Relaxed crystal structures

K2C2 (I41/acd), relaxed in r2SCAN:
{"group": "I4_1/acd", "origin": 2, "cell": {"a": 7.605, "c": 14.528}, "sites": [["K", "16e", 0.1912, 0, 0.25], ["C", "16f", 0.0585, 0.3085, 0.125]]}

CaB2C6 (Cmcm), relaxed in r2SCAN:
{"group": "Cmcm", "cell": {"a": 5.159, "b": 8.978, "c": 8.877}, "sites": [["Ca", "4a", 0, 0, 0], ["B", "8g", 0.2528, 0.095, 0.25], ["C", "8g", 0.2514, 0.9215, 0.25], ["C", "4c", 0, 0.1804, 0.25], ["C", "4c", 0, 0.681, 0.25], ["C", "4c", 0, 0.8391, 0.25], ["C", "4c", 0, 0.3404, 0.25]]}
